Relaxed structures: BaTa2As2O11

Biaxial strain was applied to BaTa2As2O11 in the (11-20) plane. Positive strain is tensile. Indices refer to the conventional cell of the ordered crystal (R-3m). The atoms and the rest of the lattice relaxed, so that the only stress is the imposed one.

BaTa2As2O11 (R-3m), -2.4% biaxial strain in the (11-20) plane, relaxed in r2SCAN (doubtful: two programs disagree under PBEsol):
{"group": "C2/m", "cell": {"a": 9.223, "b": 5.543, "c": 9.908, "beta": 108.08}, "sites": [["As", "4i", 0.0978, 0.5, 0.8131], ["Ba", "2a", 0, 0, 0], ["O", "2c", 0, 0, 0.5], ["O", "4f", 0.25, 0.25, 0.5], ["O", "4i", 0.1612, 0.5, 0.9881], ["O", "4i", 0.2469, 0.5, 0.7489], ["O", "8j", 0.0043, 0.2479, 0.248], ["Ta", "4i", 0.1328, 0, 0.3895]]}

BaTa2As2O11 (R-3m), -2.4% biaxial strain in the (11-20) plane, relaxed in PBEsol (doubtful: two programs disagree under PBEsol):
{"group": "C2/m", "cell": {"a": 9.23, "b": 5.549, "c": 9.847, "beta": 108.21}, "sites": [["As", "4i", 0.0986, 0.5, 0.8162], ["Ba", "2a", 0, 0, 0], ["O", "2c", 0, 0, 0.5], ["O", "4f", 0.25, 0.25, 0.5], ["O", "4i", 0.1629, 0.5, 0.9932], ["O", "4i", 0.2483, 0.5, 0.7509], ["O", "8j", 0.0041, 0.2464, 0.246], ["Ta", "4i", 0.1325, 0, 0.3886]]}

BaTa2As2O11 (R-3m), -1.2% biaxial strain in the (11-20) plane, relaxed in r2SCAN (doubtful: two programs disagree under PBEsol):
{"group": "C2/m", "cell": {"a": 9.337, "b": 5.498, "c": 10.03, "beta": 108.08}, "sites": [["As", "4i", 0.1001, 0.5, 0.8095], ["Ba", "2a", 0, 0, 0], ["O", "2c", 0, 0, 0.5], ["O", "4f", 0.25, 0.25, 0.5], ["O", "4i", 0.1602, 0.5, 0.9825], ["O", "4i", 0.249, 0.5, 0.7477], ["O", "8j", 0.0031, 0.2475, 0.2507], ["Ta", "4i", 0.1316, 0, 0.3905]]}

BaTa2As2O11 (R-3m), -1.2% biaxial strain in the (11-20) plane, relaxed in PBEsol (doubtful: two programs disagree under PBEsol):
{"group": "C2/m", "cell": {"a": 9.344, "b": 5.503, "c": 9.968, "beta": 108.21}, "sites": [["As", "4i", 0.101, 0.5, 0.8126], ["Ba", "2a", 0, 0, 0], ["O", "2c", 0, 0, 0.5], ["O", "4f", 0.25, 0.25, 0.5], ["O", "4i", 0.1619, 0.5, 0.9876], ["O", "4i", 0.2495, 0, 0.2502], ["O", "8j", 0.0029, 0.246, 0.2486], ["Ta", "4i", 0.1312, 0, 0.3895]]}

BaTa2As2O11 (R-3m), +1.2% biaxial strain in the (11-20) plane, relaxed in r2SCAN (doubtful: two programs disagree under PBEsol):
{"group": "C2/m", "cell": {"a": 9.564, "b": 5.418, "c": 10.274, "beta": 108.08}, "sites": [["As", "4i", 0.1034, 0.5, 0.8018], ["Ba", "2a", 0, 0, 0], ["O", "2c", 0, 0, 0.5], ["O", "4f", 0.25, 0.25, 0.5], ["O", "4i", 0.1575, 0.5, 0.971], ["O", "4i", 0.2481, 0, 0.255], ["O", "8j", 0.0014, 0.2471, 0.2567], ["Ta", "4i", 0.1296, 0, 0.3928]]}

BaTa2As2O11 (R-3m), +1.2% biaxial strain in the (11-20) plane, relaxed in PBEsol (doubtful: two programs disagree under PBEsol):
{"group": "C2/m", "cell": {"a": 9.571, "b": 5.421, "c": 10.21, "beta": 108.21}, "sites": [["As", "4i", 0.1045, 0.5, 0.8049], ["Ba", "2a", 0, 0, 0], ["O", "2c", 0, 0, 0.5], ["O", "4f", 0.25, 0.25, 0.5], ["O", "4i", 0.1591, 0.5, 0.976], ["O", "4i", 0.2462, 0, 0.2528], ["O", "8j", 0.0011, 0.2457, 0.2545], ["Ta", "4i", 0.1293, 0, 0.3918]]}

BaTa2As2O11 (R-3m), +2.4% biaxial strain in the (11-20) plane, relaxed in r2SCAN (doubtful: two programs disagree under PBEsol):
{"group": "C2/m", "cell": {"a": 9.677, "b": 5.383, "c": 10.396, "beta": 108.08}, "sites": [["As", "4i", 0.1045, 0.5, 0.7979], ["Ba", "2a", 0, 0, 0], ["O", "2c", 0, 0, 0.5], ["O", "4f", 0.25, 0.25, 0.5], ["O", "4i", 0.1558, 0.5, 0.9651], ["O", "4i", 0.2472, 0, 0.2566], ["O", "8j", 0.001, 0.2471, 0.26], ["Ta", "4i", 0.1288, 0, 0.3941]]}

BaTa2As2O11 (R-3m), +2.4% biaxial strain in the (11-20) plane, relaxed in PBEsol (doubtful: two programs disagree under PBEsol):
{"group": "C2/m", "cell": {"a": 9.684, "b": 5.386, "c": 10.331, "beta": 108.21}, "sites": [["As", "4i", 0.1057, 0.5, 0.8008], ["Ba", "2a", 0, 0, 0], ["O", "2c", 0, 0, 0.5], ["O", "4f", 0.25, 0.25, 0.5], ["O", "4i", 0.1575, 0.5, 0.97], ["O", "4i", 0.2451, 0, 0.2543], ["O", "8j", 0.0006, 0.2457, 0.2578], ["Ta", "4i", 0.1285, 0, 0.3931]]}

BaTa2As2O11 (R-3m), +2.4% biaxial strain in the (11-20) plane, other dimensions held, relaxed in r2SCAN (doubtful: two programs disagree under PBEsol):
{"group": "C2/m", "cell": {"a": 9.677, "b": 5.456, "c": 10.396, "beta": 108.08}, "sites": [["As", "4i", 0.1018, 0.5, 0.7956], ["Ba", "2a", 0, 0, 0], ["O", "2c", 0, 0, 0.5], ["O", "4f", 0.25, 0.25, 0.5], ["O", "4i", 0.1547, 0.5, 0.9629], ["O", "4i", 0.2495, 0, 0.259], ["O", "8j", 0.0024, 0.2476, 0.2612], ["Ta", "4i", 0.13, 0, 0.3949]]}

BaTa2As2O11 (R-3m), +2.4% biaxial strain in the (11-20) plane, other dimensions held, relaxed in PBEsol (doubtful: two programs disagree under PBEsol):
{"group": "C2/m", "cell": {"a": 9.684, "b": 5.46, "c": 10.331, "beta": 108.21}, "sites": [["As", "4i", 0.1029, 0.5, 0.7985], ["Ba", "2a", 0, 0, 0], ["O", "2c", 0, 0, 0.5], ["O", "4f", 0.25, 0.25, 0.5], ["O", "4i", 0.1563, 0.5, 0.9677], ["O", "4i", 0.2475, 0, 0.2567], ["O", "8j", 0.0021, 0.2461, 0.2591], ["Ta", "4i", 0.1297, 0, 0.394]]}
